Relaxed structures from a DFT study of Ge on N's site in free-standing monolayer h-BN

They can include metastable forms and reference structures, such as a clean host or a free molecule. Learned potentials proposed many of the starting structures, and made any amorphous part.

A slab (B81GeN80, net moment 1 μB), relaxed in HSE06:
162
Lattice="22.4557 0 0 -11.2278 19.4472 0 0 0 16" pbc="T T F"
Ge -0.002 1.443 6.78
B 1.471 2.291 7.835
B 20.982 2.291 7.838
B 11.227 19.19 7.834
N 2.563 1.456 8.274
N 19.892 1.455 8.28
N -1.295 3.653 8.279
N 1.294 3.653 8.277
N -9.96 18.661 8.272
N 9.958 18.66 8.276
B 0 4.335 8.36
B -8.721 19.441 8.354
B 8.72 19.44 8.362
B 3.772 2.165 8.622
B 18.683 2.165 8.63
B 2.513 4.345 8.625
B 19.942 4.345 8.627
N 0 5.756 8.65
B 9.969 17.258 8.622
B 12.487 17.258 8.616
N -7.491 18.73 8.642
N 3.755 3.609 8.716
N 18.701 3.609 8.721
N 11.228 16.551 8.71
N 7.491 18.73 8.658
B 4.988 0 8.783
B 17.468 0 8.801
N 5 1.441 8.807
N 17.456 1.441 8.821
N -2.501 5.771 8.81
N 2.501 5.771 8.812
B -1.247 6.48 8.788
B 1.247 6.48 8.79
N -8.728 16.556 8.799
N 8.728 16.557 8.814
B -7.486 17.288 8.779
B 7.487 17.289 8.799
B 6.241 2.161 8.949
B 4.992 4.323 8.91
B 17.463 4.323 8.913
B -3.745 6.485 8.948
N -1.246 7.918 8.916
N 1.246 7.917 8.92
B 0 8.64 8.947
B -8.731 15.122 8.938
B 11.228 15.122 8.903
N -6.241 16.57 8.907
N 6.242 16.571 8.934
B -4.992 17.288 8.94
N -4.996 18.728 8.913
N 4.996 18.729 8.936
B 7.481 0 8.998
B 14.975 0 9.017
N 7.485 1.44 9.024
N 14.971 1.44 9.039
B 16.215 2.161 8.96
N 6.238 3.601 8.993
N 16.218 3.601 8.999
N 4.99 5.762 8.995
N 17.465 5.763 8.993
B 3.744 6.485 8.953
N -3.742 7.923 9.02
N 3.742 7.923 9.03
B -2.493 8.64 8.995
B 2.493 8.64 9.004
N -2.494 10.081 9.042
N 0 10.081 9.015
B -1.247 10.802 9.039
B 1.247 10.802 9.047
N -7.484 14.405 9.012
N -4.992 14.408 9.038
N 7.485 14.406 9.036
N 9.98 14.405 8.992
N 12.476 14.404 8.983
B -6.239 15.129 8.988
B -3.744 15.127 9.036
B 6.24 15.129 9.015
B 8.731 15.122 8.954
N -3.745 16.568 9.01
N 3.746 16.568 9.037
B -2.497 17.287 9.043
B 4.993 17.288 8.967
B 9.979 -0.001 9.092
B 12.477 -0.001 9.101
N 9.98 1.44 9.119
N 12.476 1.44 9.125
B 8.732 2.16 9.095
B 11.228 2.16 9.142
B 13.724 2.16 9.104
N 8.731 3.6 9.128
N 13.724 3.6 9.134
B 7.484 4.321 9.089
B 14.972 4.321 9.093
N 7.484 5.761 9.13
N 14.972 5.761 9.129
B 6.236 6.481 9.092
B 16.22 6.482 9.087
N 6.236 7.922 9.133
N 16.22 7.922 9.122
B -4.989 8.643 9.086
B 4.989 8.643 9.099
N -4.989 10.084 9.104
N 2.494 10.081 9.055
N 4.989 10.083 9.123
B -6.237 10.804 9.125
B -3.741 10.803 9.077
B 3.741 10.803 9.096
B 6.237 10.804 9.146
N -6.237 12.245 9.102
N -3.742 12.245 9.078
N -1.247 12.243 9.061
N 1.248 12.243 9.071
N 3.743 12.244 9.101
N 6.238 12.245 9.127
N 8.733 12.246 9.133
N 11.228 12.246 9.124
N 13.723 12.246 9.118
B -7.485 12.966 9.081
B -4.99 12.966 9.074
B -2.495 12.965 9.066
B 0 12.964 9.068
B 2.495 12.965 9.085
B 4.991 12.966 9.102
B 7.485 12.966 9.103
B 9.981 12.966 9.089
B 12.476 12.966 9.081
N -2.496 14.406 9.06
N 0 14.405 9.075
N 2.496 14.406 9.081
N 4.992 14.408 9.068
B -1.248 15.126 9.067
B 1.248 15.126 9.079
B 3.744 15.127 9.063
N -1.248 16.567 9.069
N 1.249 16.567 9.081
B 0 17.286 9.084
B 2.497 17.287 9.063
N -2.498 18.727 9.051
N 0 18.727 9.1
N 2.499 18.727 9.068
N 11.228 3.6 9.172
B 9.979 4.32 9.171
B 12.476 4.321 9.173
N 9.979 5.761 9.197
N 12.476 5.761 9.197
B 8.731 6.481 9.181
B 11.228 6.482 9.21
B 13.724 6.482 9.178
N 8.732 7.922 9.199
N 11.228 7.923 9.22
N 13.724 7.923 9.193
B 7.484 8.643 9.174
B 9.98 8.643 9.211
B 12.476 8.643 9.207
B 14.972 8.643 9.163
N 7.484 10.084 9.175
N 9.98 10.085 9.198
N 12.476 10.085 9.191
N 14.972 10.084 9.16
B 8.732 10.805 9.174
B 11.228 10.805 9.177
B 13.724 10.805 9.161

A slab (B81GeN80, charge -1), relaxed in r2SCAN+rVV10:
162
Lattice="22.4948 0 0 -11.2474 19.4811 0 0 0 16" pbc="T T F"
B 9.995 -0.001 6.808
B 12.5 -0.001 6.806
N 9.997 1.442 6.806
N 12.498 1.442 6.804
B 8.744 2.162 6.84
B 11.248 2.162 6.797
B 13.752 2.162 6.837
N 8.746 3.606 6.833
N 11.248 3.606 6.792
N 13.749 3.606 6.829
B 9.996 4.327 6.804
B 12.5 4.327 6.802
N 9.997 5.771 6.798
N 12.498 5.771 6.796
B 8.745 6.492 6.822
B 11.248 6.492 6.793
B 13.75 6.492 6.818
N 8.747 7.936 6.817
N 11.248 7.937 6.797
N 13.748 7.936 6.814
B 7.496 8.658 6.836
B 9.997 8.659 6.81
B 12.498 8.659 6.809
B 15 8.658 6.834
N 4.998 10.101 6.849
N 7.498 10.102 6.835
N 9.998 10.102 6.825
N 12.498 10.102 6.825
N 14.998 10.102 6.837
B -6.247 10.824 6.848
B 1.249 10.82 6.849
B 3.747 10.821 6.845
B 6.247 10.824 6.843
B 8.747 10.826 6.841
B 11.248 10.826 6.842
B 13.748 10.826 6.843
N -3.748 12.266 6.839
N -1.249 12.265 6.82
N 1.25 12.265 6.816
N 3.749 12.266 6.829
N 6.248 12.267 6.85
B -2.499 12.987 6.825
B 0 12.986 6.808
B 2.5 12.987 6.816
B 4.999 12.99 6.844
N -2.5 14.431 6.818
N 0 14.43 6.792
N 2.5 14.431 6.808
B -1.25 15.152 6.801
B 1.251 15.152 6.796
B 3.752 15.154 6.838
N -1.25 16.595 6.799
N 1.251 16.595 6.794
B -2.502 17.317 6.832
B 0 17.316 6.792
B 2.503 17.317 6.824
N -2.502 18.759 6.835
N 0 18.759 6.792
N 2.502 18.759 6.829
B 7.491 -0.001 6.893
B 15.004 -0.001 6.886
N 7.497 1.442 6.891
N 14.999 1.442 6.886
N 16.247 3.607 6.949
B 7.492 4.326 6.879
B 15.003 4.326 6.875
N 7.497 5.771 6.86
N 14.999 5.771 6.855
B 6.243 6.49 6.893
B 16.252 6.49 6.889
N -3.747 7.936 6.915
N 3.748 7.936 6.916
N 6.247 7.936 6.862
N 16.248 7.936 6.859
B -4.995 8.656 6.874
B -2.495 8.652 6.915
B 0 8.652 6.937
B 2.496 8.652 6.914
B 4.995 8.656 6.874
N -4.997 10.101 6.853
N -2.498 10.099 6.866
N 0 10.099 6.872
N 2.498 10.099 6.862
B -3.747 10.821 6.852
B -1.248 10.82 6.852
N -6.248 12.267 6.859
N 8.748 12.268 6.87
N 11.248 12.267 6.882
N 13.748 12.267 6.874
B -7.498 12.992 6.886
B -4.999 12.99 6.855
B 7.499 12.992 6.877
B 9.998 12.994 6.907
B 12.497 12.994 6.91
N -7.498 14.432 6.928
N -4.999 14.432 6.871
N 5 14.433 6.857
N 7.498 14.432 6.918
B -6.251 15.158 6.923
B -3.751 15.154 6.851
B 6.252 15.158 6.91
N -3.751 16.596 6.865
N 3.751 16.596 6.853
B -5.004 17.319 6.933
B 5.004 17.32 6.922
N 5.004 18.76 6.948
B 6.242 2.162 6.969
B 16.253 2.162 6.964
N 6.248 3.607 6.954
B 4.992 4.325 7.032
B 17.504 4.325 7.027
N 4.998 5.772 6.964
N 17.497 5.772 6.96
B -3.743 6.489 6.981
B 3.744 6.489 6.983
N -1.248 7.932 6.967
N 1.248 7.932 6.967
N 9.998 14.431 6.975
N 12.498 14.431 6.979
B -8.749 15.159 6.996
B 8.749 15.159 6.988
B 11.248 15.161 7.047
N -6.251 16.599 6.972
N 6.251 16.599 6.96
N -5.003 18.76 6.957
B 4.989 0.001 7.075
B 17.507 0.001 7.067
N 5.002 1.443 7.073
N 17.493 1.443 7.067
N -2.5 5.775 7.077
N 2.501 5.775 7.079
B -1.245 6.484 7.078
B 1.246 6.484 7.079
N -8.746 16.593 7.088
N 8.746 16.593 7.081
B -7.504 17.325 7.085
B 7.505 17.325 7.075
B 3.749 2.16 7.243
B 18.746 2.16 7.238
N 3.757 3.612 7.184
N 18.738 3.612 7.18
B -2.496 4.331 7.241
B 2.496 4.331 7.244
N 0 5.765 7.181
N 11.248 16.587 7.193
B 9.994 17.319 7.247
N -7.504 18.763 7.185
N 7.504 18.763 7.177
B -9.994 17.319 7.251
B 2.493 0.005 7.434
B 20.002 0.004 7.429
B 0 4.321 7.431
N 2.535 1.452 7.51
N 19.96 1.452 7.506
N -1.275 3.633 7.506
N 1.275 3.633 7.508
N -9.988 18.726 7.511
N 9.988 18.726 7.508
B 1.368 2.234 7.964
B 21.126 2.233 7.962
B 11.247 19.345 7.965
Ge -0.001 1.444 9.208

A slab (B81GeN80, charge -1), relaxed in HSE06:
162
Lattice="22.4557 0 0 -11.2278 19.4472 0 0 0 16" pbc="T T F"
B 9.978 -0.001 6.818
B 12.478 -0.001 6.819
N 9.979 1.439 6.817
N 12.476 1.439 6.818
B 8.728 2.158 6.846
B 11.228 2.159 6.812
B 13.727 2.158 6.848
N 8.731 3.6 6.837
N 11.228 3.6 6.806
N 13.725 3.6 6.839
B 9.978 4.319 6.813
B 12.478 4.319 6.815
N 9.98 5.761 6.805
N 12.476 5.761 6.806
B 8.729 6.48 6.819
B 11.228 6.481 6.8
B 13.726 6.48 6.821
N 6.236 7.922 6.84
N 8.732 7.923 6.808
N 11.228 7.923 6.798
N 13.724 7.923 6.81
N 16.22 7.922 6.844
B 4.986 8.641 6.849
B 7.482 8.642 6.818
B 9.979 8.644 6.804
B 12.476 8.644 6.805
B 14.973 8.642 6.82
N -4.989 10.084 6.825
N -2.494 10.082 6.842
N 2.494 10.082 6.841
N 4.989 10.084 6.823
N 7.484 10.084 6.813
N 9.98 10.085 6.813
N 12.476 10.085 6.814
N 14.971 10.084 6.815
B -6.236 10.805 6.821
B -3.741 10.802 6.824
B -1.247 10.801 6.833
B 1.247 10.801 6.832
B 3.741 10.802 6.823
B 6.236 10.805 6.819
B 8.732 10.807 6.823
B 11.228 10.808 6.828
B 13.724 10.807 6.824
N -6.237 12.246 6.828
N -3.742 12.245 6.811
N -1.247 12.244 6.805
N 1.247 12.244 6.805
N 3.742 12.245 6.811
N 6.237 12.246 6.827
B -4.991 12.967 6.826
B -2.495 12.965 6.806
B 0 12.964 6.8
B 2.495 12.965 6.806
B 4.991 12.967 6.826
N -4.991 14.408 6.845
N -2.496 14.406 6.806
N 0 14.405 6.792
N 2.496 14.406 6.806
N 4.991 14.408 6.846
B -3.745 15.128 6.834
B -1.248 15.126 6.799
B 1.248 15.126 6.8
B 3.745 15.128 6.835
N -1.248 16.566 6.803
N 1.248 16.566 6.804
B -2.498 17.287 6.831
B 0 17.286 6.803
B 2.498 17.287 6.832
N -2.498 18.727 6.838
N 0 18.726 6.806
N 2.498 18.727 6.84
B 7.478 -0.001 6.891
B 14.978 -0.001 6.893
N 7.483 1.439 6.89
N 14.972 1.439 6.893
N 6.237 3.6 6.945
N 16.219 3.6 6.949
B 7.479 4.318 6.875
B 14.977 4.318 6.878
N 4.989 5.762 6.946
N 7.483 5.761 6.852
N 14.972 5.761 6.855
N 17.467 5.762 6.95
B 6.232 6.479 6.876
B 16.224 6.479 6.88
N -3.741 7.922 6.895
N -1.246 7.919 6.95
N 1.246 7.919 6.949
N 3.741 7.922 6.892
B -4.986 8.641 6.852
B -2.491 8.637 6.894
B 0 8.637 6.919
B 2.491 8.637 6.892
N 0 10.082 6.854
N 8.732 12.246 6.85
N 11.228 12.246 6.866
N 13.723 12.246 6.851
B -7.485 12.969 6.858
B 7.485 12.969 6.858
B 9.98 12.971 6.89
B 12.475 12.971 6.89
N -7.485 14.407 6.903
N 7.485 14.407 6.903
B -6.241 15.132 6.899
B 6.241 15.132 6.9
N -3.745 16.567 6.854
N 3.745 16.567 6.856
B -4.996 17.289 6.921
B 4.996 17.29 6.923
N -4.995 18.727 6.95
B 6.231 2.158 6.963
B 16.225 2.158 6.966
B 4.982 4.317 7.018
B 17.473 4.317 7.021
B -3.737 6.478 6.967
B 3.737 6.478 6.964
N 9.98 14.406 6.961
N 12.476 14.406 6.961
B -8.734 15.133 6.977
B 8.734 15.133 6.977
B 11.228 15.134 7.033
N -6.241 16.57 6.955
N 6.241 16.57 6.956
N 4.995 18.727 6.952
B 4.979 0.001 7.067
B 17.477 0.001 7.069
N 4.993 1.44 7.065
N 17.463 1.44 7.068
N -2.496 5.765 7.067
N 2.496 5.765 7.064
B -1.243 6.473 7.066
B 1.243 6.473 7.065
N -8.731 16.563 7.076
N 8.731 16.564 7.076
B -7.492 17.295 7.072
B 7.492 17.295 7.073
B 3.743 2.157 7.233
B 18.713 2.157 7.236
N 3.75 3.606 7.171
N 18.706 3.606 7.174
B -2.492 4.324 7.234
B 2.492 4.324 7.232
N 0 5.755 7.172
N 11.228 16.558 7.184
B -9.977 17.288 7.243
B 9.977 17.288 7.244
N -7.491 18.731 7.177
N 7.491 18.731 7.179
B 2.488 0.004 7.428
B 19.967 0.004 7.43
B 0 4.314 7.424
N 2.531 1.45 7.502
N 19.925 1.45 7.504
N -1.273 3.628 7.501
N 1.274 3.628 7.5
N -9.97 18.691 7.507
N 9.97 18.691 7.508
B 1.368 2.231 7.955
B 21.088 2.231 7.956
B 11.228 19.309 7.96
Ge 0.001 1.444 9.208

A slab (B81GeN80, charge -2, net moment 1 μB), relaxed in r2SCAN+rVV10:
162
Lattice="22.4948 0 0 -11.2474 19.4811 0 0 0 16" pbc="T T F"
B 9.996 -0.001 6.825
B 12.5 -0.001 6.825
N 9.997 1.442 6.824
N 12.498 1.442 6.825
B 11.248 2.163 6.817
N 8.747 3.606 6.842
N 11.248 3.606 6.811
N 13.749 3.606 6.844
B 9.996 4.327 6.817
B 12.499 4.327 6.818
N 9.997 5.771 6.807
N 12.498 5.771 6.808
B 8.745 6.492 6.82
B 11.248 6.492 6.801
B 13.75 6.492 6.822
N 6.247 7.936 6.842
N 8.747 7.936 6.807
N 11.248 7.937 6.796
N 13.748 7.936 6.809
N 16.248 7.936 6.844
B 7.496 8.657 6.817
B 9.997 8.659 6.801
B 12.498 8.659 6.802
B 15 8.657 6.819
N -4.997 10.101 6.825
N -2.498 10.099 6.845
N 2.498 10.099 6.844
N 4.998 10.101 6.824
N 7.498 10.102 6.811
N 9.998 10.102 6.808
N 12.498 10.102 6.809
N 14.998 10.102 6.812
B -6.247 10.824 6.819
B -3.747 10.821 6.826
B -1.249 10.82 6.837
B 1.249 10.82 6.836
B 3.747 10.821 6.825
B 6.247 10.824 6.817
B 8.747 10.826 6.818
B 11.248 10.826 6.822
B 13.748 10.825 6.819
N -6.248 12.267 6.825
N -3.749 12.266 6.813
N -1.249 12.265 6.809
N 1.25 12.265 6.809
N 3.749 12.266 6.813
N 6.248 12.267 6.825
N 8.748 12.268 6.844
N 13.747 12.268 6.844
B -4.999 12.99 6.826
B -2.499 12.987 6.809
B 0 12.987 6.804
B 2.5 12.987 6.809
B 4.999 12.99 6.826
N -5 14.433 6.845
N -2.5 14.431 6.809
N 0 14.43 6.797
N 2.5 14.431 6.81
N 5 14.433 6.845
B -3.751 15.154 6.836
B -1.25 15.152 6.804
B 1.251 15.152 6.805
B 3.751 15.154 6.837
N -1.25 16.595 6.809
N 1.251 16.595 6.81
B -2.502 17.317 6.836
B 0 17.316 6.809
B 2.503 17.317 6.837
N -2.502 18.759 6.844
N 0 18.759 6.812
N 2.502 18.759 6.845
B 7.492 -0.001 6.895
B 15.004 -0.001 6.897
N 7.497 1.442 6.895
N 14.998 1.442 6.897
B 8.744 2.162 6.851
B 13.751 2.162 6.853
B 7.493 4.326 6.879
B 15.002 4.326 6.882
N 7.497 5.771 6.855
N 14.998 5.771 6.858
B 6.243 6.49 6.88
B 16.252 6.49 6.882
N -3.747 7.936 6.898
N 3.748 7.936 6.895
B -4.995 8.656 6.853
B -2.495 8.652 6.897
B 0 8.652 6.922
B 2.496 8.652 6.896
B 4.995 8.656 6.852
N 0 10.099 6.858
N 11.248 12.268 6.857
B -7.498 12.992 6.853
B 7.499 12.992 6.853
B 9.998 12.994 6.882
B 12.497 12.994 6.882
N -7.498 14.432 6.897
N 7.499 14.432 6.897
B -6.251 15.158 6.896
B 6.252 15.158 6.897
N -3.751 16.596 6.857
N 3.751 16.596 6.858
B -5.004 17.319 6.922
B 5.004 17.319 6.923
B 6.242 2.162 6.968
B 16.253 2.162 6.97
N 6.248 3.607 6.95
N 16.247 3.607 6.953
B 4.992 4.325 7.023
B 17.504 4.325 7.026
N 4.998 5.772 6.951
N 17.497 5.772 6.953
B -3.743 6.489 6.97
B 3.744 6.489 6.968
N -1.248 7.932 6.953
N 1.248 7.932 6.952
N 9.998 14.432 6.953
N 12.498 14.431 6.953
B -8.749 15.159 6.97
B 8.749 15.159 6.97
B 11.248 15.16 7.025
N -6.251 16.599 6.952
N 6.252 16.599 6.954
N -5.003 18.76 6.952
N 5.004 18.76 6.954
B 4.989 0.001 7.067
B 17.507 0.001 7.069
N 5.002 1.443 7.068
N 17.493 1.443 7.07
N -2.5 5.775 7.07
N 2.501 5.775 7.068
B -1.245 6.484 7.069
B 1.246 6.484 7.068
N -8.746 16.593 7.069
N 8.747 16.593 7.07
B -7.504 17.325 7.068
B 7.505 17.325 7.069
B 3.749 2.16 7.235
B 18.746 2.16 7.238
N 3.757 3.612 7.176
N 18.739 3.612 7.178
B -2.496 4.331 7.237
B 2.496 4.331 7.236
N 0 5.765 7.174
N 11.248 16.587 7.178
B -9.994 17.318 7.237
B 9.994 17.318 7.237
N -7.504 18.763 7.174
N 7.505 18.763 7.175
B 2.493 0.004 7.426
B 20.002 0.004 7.427
B 0 4.322 7.426
N 2.535 1.452 7.502
N 19.961 1.452 7.503
N -1.275 3.634 7.503
N 1.275 3.634 7.502
N -9.987 18.725 7.503
N 9.988 18.725 7.503
B 1.37 2.234 7.958
B 21.126 2.234 7.959
B 11.248 19.342 7.959
Ge 0.001 1.443 9.204

A slab (B81GeN80, charge +1, net moment 2 μB), relaxed in HSE06:
162
Lattice="22.4557 0 0 -11.2278 19.4472 0 0 0 16" pbc="T T F"
Ge -0.002 1.443 13.676
B 1.364 2.228 15.259
B 21.091 2.228 15.262
B 11.227 19.314 15.259
N 2.509 1.439 15.488
N 19.946 1.439 15.493
N -1.253 3.614 15.492
N 1.253 3.614 15.491
B 0 4.345 15.54
N -9.972 18.716 15.487
N 9.972 18.716 15.49
B -8.713 19.436 15.536
B 8.712 19.436 15.542
B 9.974 17.259 15.649
B 12.481 17.259 15.646
B 4.999 0 15.748
N 4.994 1.442 15.746
B 3.77 2.169 15.651
B 18.686 2.169 15.656
N 3.747 3.604 15.691
N 18.709 3.604 15.696
B 2.516 4.341 15.651
B 19.94 4.34 15.654
N -2.498 5.765 15.747
N 0 5.761 15.682
N 2.498 5.765 15.746
B -1.252 6.49 15.75
B 1.252 6.49 15.75
N -8.732 16.562 15.739
N 8.732 16.563 15.745
N 11.228 16.561 15.686
B -7.481 17.279 15.744
N -7.486 18.728 15.678
N 7.486 18.728 15.686
B 17.457 0 15.756
N 17.462 1.442 15.753
B 6.247 2.164 15.827
B 16.208 2.164 15.834
N 6.239 3.602 15.847
B 5.001 4.328 15.799
B 17.454 4.328 15.803
N 4.992 5.763 15.845
N 17.464 5.763 15.847
B 3.751 6.489 15.825
B 18.705 6.489 15.825
N -1.248 7.92 15.822
N 1.248 7.92 15.823
B 0 8.646 15.844
N 9.981 14.404 15.838
N 12.475 14.403 15.835
B 8.731 15.115 15.822
B 11.228 15.112 15.791
B 13.725 15.115 15.815
N -6.24 16.567 15.817
N 6.24 16.567 15.827
B -4.988 17.285 15.842
B 7.481 17.279 15.752
N -4.992 18.728 15.823
N 4.992 18.728 15.832
B 7.488 0.001 15.87
B 9.981 0.001 15.929
B 12.475 0.001 15.932
B 14.967 0.001 15.878
N 7.485 1.442 15.877
N 9.98 1.441 15.939
N 12.476 1.441 15.942
N 14.97 1.442 15.884
B 8.736 2.163 15.919
B 13.72 2.163 15.924
N 8.733 3.602 15.934
N 13.723 3.602 15.938
N 16.217 3.602 15.852
B 7.49 4.324 15.906
B 14.965 4.324 15.91
N 7.486 5.762 15.927
N 14.97 5.762 15.929
B 6.243 6.485 15.903
B 16.213 6.485 15.904
N -3.744 7.923 15.871
N 3.744 7.923 15.872
N 6.238 7.923 15.927
N 16.217 7.923 15.925
B -2.498 8.645 15.865
B 2.498 8.645 15.867
B 4.993 8.645 15.912
B 14.968 8.644 15.949
B 17.462 8.645 15.909
N -4.991 10.083 15.923
N -2.495 10.082 15.899
N 0 10.081 15.888
N 2.495 10.082 15.902
N 4.991 10.083 15.929
N 14.97 10.083 15.946
B -6.239 10.803 15.932
B -3.744 10.804 15.916
B -1.248 10.804 15.903
B 1.248 10.804 15.906
B 3.744 10.804 15.922
B 6.239 10.803 15.938
B 8.733 10.802 15.948
B 11.228 10.801 15.949
B 13.722 10.802 15.944
N -6.238 12.244 15.919
N -3.743 12.244 15.921
N -1.248 12.243 15.922
N 1.248 12.243 15.925
N 3.743 12.244 15.928
N 6.239 12.244 15.928
N 8.733 12.244 15.922
N 11.228 12.244 15.915
N 13.722 12.244 15.916
B -4.991 12.964 15.913
B -2.495 12.965 15.922
B 0 12.965 15.927
B 2.495 12.965 15.928
B 4.991 12.964 15.922
B 7.485 12.961 15.91
B 9.98 12.959 15.895
B 12.475 12.959 15.892
B 14.97 12.961 15.902
N -7.486 14.404 15.862
N -4.992 14.406 15.895
N -2.496 14.406 15.921
N 0 14.405 15.933
N 2.496 14.406 15.927
N 4.992 14.406 15.905
N 7.486 14.404 15.871
B -6.237 15.122 15.859
B -3.742 15.125 15.901
B -1.248 15.126 15.928
B 1.248 15.126 15.931
B 3.743 15.125 15.91
B 6.237 15.122 15.869
N -3.745 16.567 15.887
N -1.248 16.567 15.927
N 1.248 16.567 15.93
N 3.745 16.567 15.896
B -2.494 17.287 15.907
B 0 17.287 15.932
B 2.494 17.287 15.914
B 4.988 17.285 15.851
N -2.496 18.728 15.907
N 0 18.728 15.937
N 2.497 18.728 15.913
B 11.228 2.162 15.951
N 11.228 3.602 15.964
B 9.982 4.323 15.96
B 12.474 4.323 15.962
N 9.98 5.762 15.972
N 12.475 5.762 15.973
B 8.735 6.484 15.959
B 11.228 6.483 15.978
B 13.721 6.484 15.959
N 8.733 7.923 15.966
N 11.228 7.923 15.98
N 13.723 7.923 15.965
B 7.487 8.644 15.951
B 9.981 8.643 15.973
B 12.475 8.643 15.972
N 7.486 10.083 15.951
N 9.981 10.083 15.961
N 12.475 10.083 15.959

A slab (B81GeN80, net moment 1 μB), relaxed in HSE06:
162
Lattice="22.4557 0 0 -11.2278 19.4472 0 0 0 16" pbc="T T F"
N 11.228 3.601 6.841
B 9.98 4.321 6.844
B 12.476 4.321 6.844
N 9.98 5.762 6.828
N 12.476 5.762 6.828
B 8.732 6.482 6.841
B 11.228 6.482 6.819
B 13.724 6.482 6.842
N 8.732 7.923 6.828
N 11.228 7.923 6.814
N 13.724 7.923 6.829
B 7.484 8.643 6.844
B 9.98 8.643 6.82
B 12.476 8.643 6.82
B 14.971 8.643 6.845
N 7.485 10.084 6.842
N 9.98 10.084 6.83
N 12.476 10.084 6.83
N 14.971 10.084 6.842
B 8.733 10.805 6.846
B 11.228 10.805 6.844
B 13.723 10.805 6.846
B 9.979 -0.001 6.884
B 12.477 -0.001 6.884
N 9.98 1.44 6.871
N 12.476 1.44 6.872
B 8.733 2.16 6.896
B 11.228 2.16 6.858
B 13.723 2.16 6.896
N 8.732 3.601 6.875
N 13.724 3.601 6.875
B 7.484 4.321 6.911
B 14.971 4.321 6.912
N 7.484 5.762 6.88
N 14.971 5.762 6.881
B 6.237 6.482 6.911
B 16.219 6.482 6.912
N 6.237 7.923 6.875
N 16.219 7.923 6.875
B -4.989 8.643 6.896
B 4.989 8.643 6.895
N -4.989 10.084 6.872
N -2.494 10.081 6.913
N 0 10.08 6.937
N 2.494 10.081 6.912
N 4.989 10.084 6.871
B -6.237 10.804 6.859
B -3.741 10.803 6.884
B -1.247 10.802 6.91
B 1.247 10.802 6.91
B 3.741 10.803 6.883
B 6.237 10.804 6.858
N -6.237 12.245 6.873
N -3.742 12.245 6.875
N -1.247 12.243 6.882
N 1.248 12.243 6.882
N 3.743 12.245 6.875
N 6.238 12.245 6.873
N 8.733 12.246 6.878
N 11.228 12.246 6.884
N 13.723 12.246 6.878
B -7.485 12.965 6.899
B -4.99 12.966 6.885
B -2.495 12.965 6.879
B 0 12.964 6.877
B 2.495 12.965 6.878
B 4.991 12.966 6.885
B 7.485 12.965 6.898
B 9.98 12.966 6.915
B 12.475 12.966 6.915
N -4.992 14.408 6.915
N -2.496 14.406 6.883
N 0 14.405 6.871
N 2.496 14.406 6.882
N 4.992 14.408 6.915
B -3.744 15.127 6.912
B -1.248 15.126 6.878
B 1.248 15.126 6.878
B 3.744 15.127 6.912
N -3.746 16.568 6.94
N -1.249 16.567 6.883
N 1.249 16.567 6.883
N 3.746 16.568 6.939
B -2.497 17.287 6.912
B 0 17.286 6.879
B 2.497 17.287 6.911
N -2.498 18.727 6.914
N 0 18.727 6.875
N 2.498 18.727 6.914
B 7.481 0 6.969
B 14.975 0 6.969
N 7.486 1.44 6.954
N 14.97 1.44 6.954
B 6.242 2.161 7.029
B 16.214 2.161 7.029
N 6.239 3.601 6.994
N 16.217 3.601 6.995
N 4.991 5.763 6.994
N 17.465 5.763 6.994
B -3.745 6.486 7.028
B 3.745 6.486 7.027
N -3.742 7.923 6.953
N -1.246 7.917 7.044
N 1.246 7.917 7.043
N 3.742 7.923 6.953
B -2.493 8.64 6.967
B 0 8.64 7.01
B 2.493 8.64 6.967
N -7.485 14.405 6.957
N 7.485 14.405 6.956
N 9.98 14.405 6.998
N 12.476 14.405 6.998
B -8.731 15.122 7.032
B -6.24 15.129 6.971
B 6.24 15.129 6.97
B 8.731 15.122 7.032
N -6.242 16.57 7.047
N 6.242 16.57 7.047
B -4.993 17.288 7.014
B 4.993 17.288 7.013
N -4.996 18.728 7.046
N 4.996 18.728 7.046
B 4.993 4.323 7.072
B 17.463 4.323 7.073
B 11.228 15.122 7.077
B 4.988 0 7.178
B 17.468 0 7.178
N 5 1.441 7.16
N 17.455 1.441 7.16
N -2.5 5.771 7.159
N 2.501 5.771 7.158
B -1.246 6.48 7.175
B 1.246 6.48 7.175
N -8.728 16.557 7.163
N 8.728 16.557 7.162
B -7.487 17.289 7.179
B 7.487 17.289 7.179
B 3.772 2.165 7.345
B 18.684 2.165 7.345
N 3.755 3.608 7.255
N 18.701 3.608 7.255
B 2.514 4.345 7.344
B 19.942 4.345 7.344
N 0 5.755 7.313
N 11.228 16.552 7.259
B 9.969 17.259 7.347
B 12.487 17.259 7.347
N -7.491 18.73 7.316
N 7.491 18.73 7.316
B 0 4.335 7.605
B -8.721 19.441 7.607
B 8.721 19.441 7.607
N 2.562 1.455 7.689
N 19.893 1.455 7.689
N -1.294 3.652 7.688
N 1.294 3.652 7.688
N -9.959 18.662 7.69
N 9.959 18.662 7.69
B 1.471 2.29 8.129
B 20.985 2.29 8.13
B 11.228 19.19 8.131
Ge 0 1.442 9.186
